Relaxed structures from a DFT study of these cases, among others:
- a bilayer of H-MoSTe (S-Mo-Te from the bottom) on MoSe2 in AbA BaB stacking; sites lettered from the bottom, anions in capitals, strained to a common lattice
- a bilayer of H-MoSTe (S-Mo-Te from the bottom) on MoSe2 in AbA CbC stacking; sites lettered from the bottom, anions in capitals, strained to a common lattice
- a bilayer of H-MoSTe (S-Mo-Te from the bottom) on MoSe2 midway between AbA BaB and AbA CbC stacking; sites lettered from the bottom, anions in capitals, strained to a common lattice
- a bilayer of H-MoSTe (S-Mo-Te from the bottom) on MoSe2 in AbA AcA stacking; sites lettered from the bottom, anions in capitals, strained to a common lattice
- a bilayer of H-MoSTe (S-Mo-Te from the bottom) on MoSe2 sliding from AbA BaB to AbA CbC stacking; sites lettered from the bottom, anions in capitals, strained to a common lattice
- a bilayer of H-MoSTe (S-Mo-Te from the bottom) on MoSe2 with its upper layer shifted 1/6 of the cell's long diagonal from AbA AcA stacking; sites lettered from the bottom, anions in capitals, strained to a common lattice
- a bilayer of H-MoSTe (S-Mo-Te from the bottom) on MoSe2 with its upper layer shifted 5/12 of the cell's long diagonal from AbA AcA stacking; sites lettered from the bottom, anions in capitals, strained to a common lattice
- a bilayer of H-MoSTe (S-Mo-Te from the bottom) on MoSe2 with its upper layer shifted 7/12 of the cell's long diagonal from AbA AcA stacking; sites lettered from the bottom, anions in capitals, strained to a common lattice

They can include metastable forms, forms that only their symmetry keeps from distorting, and reference structures, such as a clean host or a free molecule. Many lattices were held, and may come from another functional.

A free-standing sheet (2 Mo, 1 S, 2 Se and 1 Te atoms), relaxed in r2SCAN+rVV10:
6
Lattice="2.8797 -1.6626 0 2.8797 1.6626 0 0 0 24" pbc="T T F"
Se 0 0 6.791
Mo 1.92 0 8.444
Se 0 0 10.098
S 0 0 13.827
Mo 3.84 0 15.307
Te 0 0 17.208

A free-standing sheet (2 Mo, 1 S, 2 Se and 1 Te atoms), relaxed in r2SCAN+rVV10 with the layers' lateral shift held:
6
Lattice="2.8797 -1.6626 0 2.8797 1.6626 0 0 0 24" pbc="T T F"
Se 0.003 0 6.914
Mo 1.92 0 8.567
Se 5.756 0 10.221
S 0.963 0 13.704
Mo 4.8 0 15.184
Te 0.956 0 17.085

A free-standing sheet (2 Mo, 1 S, 2 Se and 1 Te atoms), relaxed in r2SCAN+rVV10:
6
Lattice="2.8797 -1.6626 0 2.8797 1.6626 0 0 0 24" pbc="T T F"
Se 0 0 7.075
Mo 1.92 0 8.727
Se 0 0 10.381
S 1.92 0 13.543
Mo 0 0 15.024
Te 1.92 0 16.925

A free-standing sheet (2 Mo, 1 S, 2 Se and 1 Te atoms), relaxed in r2SCAN+rVV10 with the layers' lateral shift held:
6
Lattice="2.8797 -1.6626 0 2.8797 1.6626 0 0 0 24" pbc="T T F"
Se 5.758 0 7.05
Mo 1.92 0 8.703
Se 0.001 0 10.357
S 2.398 0 13.568
Mo 0.48 0 15.048
Te 2.401 0 16.949

A free-standing sheet (2 Mo, 1 S, 2 Se and 1 Te atoms), relaxed in r2SCAN+rVV10 with the layers' lateral shift held:
6
Lattice="2.8797 -1.6626 0 2.8797 1.6626 0 0 0 24" pbc="T T F"
Se 0 0 7.032
Mo 1.92 0 8.685
Se 0 0 10.338
S 2.879 0 13.587
Mo 0.96 0 15.067
Te 2.88 0 16.968

A free-standing sheet (2 Mo, 1 S, 2 Se and 1 Te atoms), relaxed in r2SCAN+rVV10 with the layers' lateral shift held:
6
Lattice="2.8797 -1.6626 0 2.8797 1.6626 0 0 0 24" pbc="T T F"
Se 0.001 0 7.051
Mo 1.92 0 8.704
Se 5.758 0 10.357
S 3.361 0 13.568
Mo 1.44 0 15.047
Te 3.359 0 16.949

A free-standing sheet (2 Mo, 1 S, 2 Se and 1 Te atoms), relaxed in r2SCAN+rVV10:
6
Lattice="2.8797 -1.6626 0 2.8797 1.6626 0 0 0 24" pbc="T T F"
Se 0 0 7.081
Mo 1.92 0 8.735
Se 0 0 10.387
S 3.84 0 13.538
Mo 1.92 0 15.017
Te 3.84 0 16.918

A free-standing sheet (2 Mo, 1 S, 2 Se and 1 Te atoms), relaxed in r2SCAN+rVV10 with the layers' lateral shift held:
6
Lattice="2.8797 -1.6626 0 2.8797 1.6626 0 0 0 24" pbc="T T F"
Se 5.757 0 6.909
Mo 1.919 0 8.562
Se 0.003 0 10.215
S 4.797 0 13.71
Mo 2.88 0 15.19
Te 4.802 0 17.091

A free-standing sheet (2 Mo, 1 S, 2 Se and 1 Te atoms), relaxed in rev-vdW-DF2:
6
Lattice="2.8729 -1.6587 0 2.8729 1.6587 0 0 0 24" pbc="T T F"
Se 0 0 6.801
Mo 1.915 0 8.471
Se 0 0 10.143
S 0 0 13.789
Mo 3.831 0 15.28
Te 0 0 17.199

A free-standing sheet (2 Mo, 1 S, 2 Se and 1 Te atoms), relaxed in rev-vdW-DF2 with the layers' lateral shift held:
6
Lattice="2.8729 -1.6587 0 2.8729 1.6587 0 0 0 24" pbc="T T F"
Se 0.003 0 6.922
Mo 1.915 0 8.592
Se 5.743 0 10.264
S 0.961 0 13.667
Mo 4.789 0 15.159
Te 0.954 0 17.078

A free-standing sheet (2 Mo, 1 S, 2 Se and 1 Te atoms), relaxed in rev-vdW-DF2:
6
Lattice="2.8729 -1.6587 0 2.8729 1.6587 0 0 0 24" pbc="T T F"
Se 0 0 7.083
Mo 1.915 0 8.753
Se 0 0 10.425
S 1.915 0 13.505
Mo 0 0 14.998
Te 1.915 0 16.917

A free-standing sheet (2 Mo, 1 S, 2 Se and 1 Te atoms), relaxed in rev-vdW-DF2 with the layers' lateral shift held:
6
Lattice="2.8729 -1.6587 0 2.8729 1.6587 0 0 0 24" pbc="T T F"
Se 5.744 0 7.059
Mo 1.916 0 8.729
Se 0.001 0 10.401
S 2.393 0 13.53
Mo 0.478 0 15.022
Te 2.396 0 16.941

A free-standing sheet (2 Mo, 1 S, 2 Se and 1 Te atoms), relaxed in rev-vdW-DF2 with the layers' lateral shift held:
6
Lattice="2.8729 -1.6587 0 2.8729 1.6587 0 0 0 24" pbc="T T F"
Se -0.001 0 7.04
Mo 1.916 0 8.71
Se 0 0 10.381
S 2.872 0 13.55
Mo 0.957 0 15.041
Te 2.874 0 16.96

A free-standing sheet (2 Mo, 1 S, 2 Se and 1 Te atoms), relaxed in rev-vdW-DF2 with the layers' lateral shift held:
6
Lattice="2.8729 -1.6587 0 2.8729 1.6587 0 0 0 24" pbc="T T F"
Se 0.001 0 7.065
Mo 1.916 0 8.735
Se 5.745 0 10.406
S 3.353 0 13.525
Mo 1.436 0 15.016
Te 3.351 0 16.935

A free-standing sheet (2 Mo, 1 S, 2 Se and 1 Te atoms), relaxed in rev-vdW-DF2:
6
Lattice="2.8729 -1.6587 0 2.8729 1.6587 0 0 0 24" pbc="T T F"
Se 0 0 7.102
Mo 1.915 0 8.773
Se 0 0 10.443
S 3.831 0 13.488
Mo 1.915 0 14.978
Te 3.831 0 16.898

A free-standing sheet (2 Mo, 1 S, 2 Se and 1 Te atoms), relaxed in rev-vdW-DF2 with the layers' lateral shift held:
6
Lattice="2.8729 -1.6587 0 2.8729 1.6587 0 0 0 24" pbc="T T F"
Se 5.743 0 6.917
Mo 1.915 0 8.587
Se 0.003 0 10.258
S 4.786 0 13.673
Mo 2.873 0 15.164
Te 4.791 0 17.083

A free-standing sheet (2 Mo, 1 S, 2 Se and 1 Te atoms), relaxed in optB86b-vdW:
6
Lattice="2.8703 -1.6572 0 2.8703 1.6572 0 0 0 24" pbc="T T F"
Se 0 0 6.797
Mo 1.914 0 8.467
Se 0 0 10.14
S 0 0 13.792
Mo 3.827 0 15.283
Te 0 0 17.203

A free-standing sheet (2 Mo, 1 S, 2 Se and 1 Te atoms), relaxed in optB86b-vdW with the layers' lateral shift held:
6
Lattice="2.8703 -1.6572 0 2.8703 1.6572 0 0 0 24" pbc="T T F"
Se 0.003 0 6.915
Mo 1.914 0 8.585
Se 5.738 0 10.257
S 0.96 0 13.674
Mo 4.784 0 15.166
Te 0.953 0 17.085

A free-standing sheet (2 Mo, 1 S, 2 Se and 1 Te atoms), relaxed in optB86b-vdW:
6
Lattice="2.8703 -1.6572 0 2.8703 1.6572 0 0 0 24" pbc="T T F"
Se 0 0 7.076
Mo 1.914 0 8.746
Se 0 0 10.419
S 1.914 0 13.512
Mo 0 0 15.005
Te 1.914 0 16.924

A free-standing sheet (2 Mo, 1 S, 2 Se and 1 Te atoms), relaxed in optB86b-vdW with the layers' lateral shift held:
6
Lattice="2.8703 -1.6572 0 2.8703 1.6572 0 0 0 24" pbc="T T F"
Se 5.739 0 7.051
Mo 1.914 0 8.722
Se 0.001 0 10.395
S 2.39 0 13.536
Mo 0.478 0 15.029
Te 2.394 0 16.948

A free-standing sheet (2 Mo, 1 S, 2 Se and 1 Te atoms), relaxed in optB86b-vdW with the layers' lateral shift held:
6
Lattice="2.8703 -1.6572 0 2.8703 1.6572 0 0 0 24" pbc="T T F"
Se -0.001 0 7.031
Mo 1.914 0 8.702
Se 0 0 10.374
S 2.87 0 13.556
Mo 0.956 0 15.049
Te 2.871 0 16.968

A free-standing sheet (2 Mo, 1 S, 2 Se and 1 Te atoms), relaxed in optB86b-vdW with the layers' lateral shift held:
6
Lattice="2.8703 -1.6572 0 2.8703 1.6572 0 0 0 24" pbc="T T F"
Se 0.001 0 7.055
Mo 1.914 0 8.726
Se 5.739 0 10.397
S 3.35 0 13.533
Mo 1.435 0 15.025
Te 3.348 0 16.945

A free-standing sheet (2 Mo, 1 S, 2 Se and 1 Te atoms), relaxed in optB86b-vdW:
6
Lattice="2.8703 -1.6572 0 2.8703 1.6572 0 0 0 24" pbc="T T F"
Se 0 0 7.09
Mo 1.914 0 8.761
Se 0 0 10.432
S 3.827 0 13.498
Mo 1.914 0 14.99
Te 3.827 0 16.91

A free-standing sheet (2 Mo, 1 S, 2 Se and 1 Te atoms), relaxed in optB86b-vdW with the layers' lateral shift held:
6
Lattice="2.8703 -1.6572 0 2.8703 1.6572 0 0 0 24" pbc="T T F"
Se 5.738 0 6.91
Mo 1.913 0 8.58
Se 0.003 0 10.252
S 4.781 0 13.679
Mo 2.87 0 15.17
Te 4.787 0 17.09

A free-standing sheet (2 Mo, 1 S, 2 Se and 1 Te atoms), relaxed in LDA:
6
Lattice="2.8299 -1.6338 0 2.8299 1.6338 0 0 0 24" pbc="T T F"
Se 0 0 6.839
Mo 1.887 0 8.492
Se 0 0 10.147
S 0 0 13.78
Mo 3.773 0 15.255
Te 0 0 17.161

A free-standing sheet (2 Mo, 1 S, 2 Se and 1 Te atoms), relaxed in LDA with the layers' lateral shift held:
6
Lattice="2.8299 -1.6338 0 2.8299 1.6338 0 0 0 24" pbc="T T F"
Se 0.002 0 6.979
Mo 1.886 0 8.632
Se 5.658 0 10.287
S 0.946 0 13.64
Mo 4.717 0 15.116
Te 0.94 0 17.021

A free-standing sheet (2 Mo, 1 S, 2 Se and 1 Te atoms), relaxed in LDA:
6
Lattice="2.8299 -1.6338 0 2.8299 1.6338 0 0 0 24" pbc="T T F"
Se 0 0 7.17
Mo 1.887 0 8.822
Se 0 0 10.479
S 1.887 0 13.447
Mo 0 0 14.926
Te 1.887 0 16.83

A free-standing sheet (2 Mo, 1 S, 2 Se and 1 Te atoms), relaxed in LDA with the layers' lateral shift held:
6
Lattice="2.8299 -1.6338 0 2.8299 1.6338 0 0 0 24" pbc="T T F"
Se 5.658 0 7.143
Mo 1.887 0 8.796
Se 0.001 0 10.451
S 2.357 0 13.475
Mo 0.471 0 14.952
Te 2.36 0 16.857

A free-standing sheet (2 Mo, 1 S, 2 Se and 1 Te atoms), relaxed in LDA with the layers' lateral shift held:
6
Lattice="2.8299 -1.6338 0 2.8299 1.6338 0 0 0 24" pbc="T T F"
Se 5.659 0 7.118
Mo 1.887 0 8.771
Se 0 0 10.426
S 2.829 0 13.5
Mo 0.943 0 14.977
Te 2.831 0 16.882

A free-standing sheet (2 Mo, 1 S, 2 Se and 1 Te atoms), relaxed in LDA with the layers' lateral shift held:
6
Lattice="2.8299 -1.6338 0 2.8299 1.6338 0 0 0 24" pbc="T T F"
Se 0.001 0 7.148
Mo 1.887 0 8.802
Se 5.659 0 10.456
S 3.302 0 13.47
Mo 1.415 0 14.946
Te 3.301 0 16.852

A free-standing sheet (2 Mo, 1 S, 2 Se and 1 Te atoms), relaxed in LDA:
6
Lattice="2.8299 -1.6338 0 2.8299 1.6338 0 0 0 24" pbc="T T F"
Se 0 0 7.193
Mo 1.887 0 8.848
Se 0 0 10.501
S 3.773 0 13.425
Mo 1.887 0 14.901
Te 3.773 0 16.807

A free-standing sheet (2 Mo, 1 S, 2 Se and 1 Te atoms), relaxed in LDA with the layers' lateral shift held:
6
Lattice="2.8299 -1.6338 0 2.8299 1.6338 0 0 0 24" pbc="T T F"
Se 5.658 0 6.968
Mo 1.887 0 8.621
Se 0.002 0 10.276
S 4.715 0 13.651
Mo 2.83 0 15.126
Te 4.718 0 17.032

A free-standing sheet (2 Mo, 1 S, 2 Se and 1 Te atoms), relaxed in r2SCAN+rVV10 with the layers' lateral shift held:
6
Lattice="2.8797 -1.6626 0 2.8797 1.6626 0 0 0 24" pbc="T T F"
Se 2.879 1.659 6.98
Mo 1.92 0 8.633
Se 2.88 -1.659 10.287
S 2.879 0.412 13.639
Mo 0.96 0.416 15.118
Te 2.88 0.419 17.02
